Relaxed structures from a DFT study of the aqueous cleavage of the Ge-H bond of Ge(GeH3)2F-H (a cluster model of germanium) by F⁻; 3 further explicit waters

They can include metastable forms and fragments. Learned potentials proposed many of the starting structures.

The reactants' complex (2 F, 3 Ge, 13 H and 3 O atoms, charge -1, singlet), relaxed in B3LYP-D4 in a continuum of water:
21
pbc="F F F"
F 2.703 0.5 1.936
Ge 1.538 -0.077 0.587
Ge 2.476 -2.272 0.094
Ge -0.562 0.063 1.818
H 1.845 1.044 -0.424
F -1.706 1.056 -1.726
O 0.005 -0.805 -1.37
O -0.377 3.149 -0.943
O -3.827 0.443 -0.362
H 2.852 -2.376 -1.397
H 1.439 -3.364 0.418
H 3.738 -2.517 0.947
H -0.267 -0.208 3.308
H -1.199 1.459 1.689
H -1.561 -0.994 1.313
H 0.555 -0.829 -2.168
H -0.667 -0.075 -1.536
H 0.403 2.785 -0.5
H -0.889 2.346 -1.237
H -3.006 0.678 -0.877
H -3.493 -0.006 0.429

The products' complex (2 F, 3 Ge, 13 H and 3 O atoms, charge -1, singlet), relaxed in B3LYP-D4 in a continuum of water:
21
pbc="F F F"
F 0.114 -1.241 -0.574
Ge -0.808 0.243 0.365
Ge 1.278 1.432 0.81
Ge -2.03 -1.295 1.814
H 1.247 -1.551 2.298
F -1.837 1.752 1.096
O -1.592 0.608 -1.265
O 0.373 1.4 -3.08
O 1.986 -0.824 -2.389
H 1.38 1.742 2.318
H 2.523 0.626 0.39
H 1.273 2.773 0.046
H -3.536 -1.217 1.479
H -1.564 -2.756 1.654
H -1.846 -0.878 3.288
H -2.215 1.34 -1.127
H 1.303 -1.04 -1.705
H 1.378 -1.428 3.037
H 1.018 0.674 -2.941
H 1.911 -1.528 -3.051
H -0.358 1.166 -2.463

An intermediate (2 F, 3 Ge, 13 H and 3 O atoms, charge -1, singlet), relaxed in B3LYP-D4 in a continuum of water:
21
pbc="F F F"
F 0.807 -2.116 -2.918
Ge 0.062 -1.361 -1.321
Ge 1.116 -2.892 0.248
Ge 0.97 0.879 -1.635
H -1.39 -1.627 -1.76
F -0.892 -0.552 0.499
O -1.198 2.901 1.943
O 0.598 0.736 2.227
O -2.595 1.378 0.002
H 2.037 -3.901 -0.474
H 1.97 -2.1 1.259
H 0.054 -3.685 1.038
H 1.926 1.234 -0.477
H -0.148 1.941 -1.672
H 1.767 0.97 -2.955
H -1.756 2.473 1.257
H -0.508 2.223 2.116
H 0.071 0.206 1.572
H 1.418 0.95 1.756
H -1.973 0.618 0.158
H -2.334 1.725 -0.864
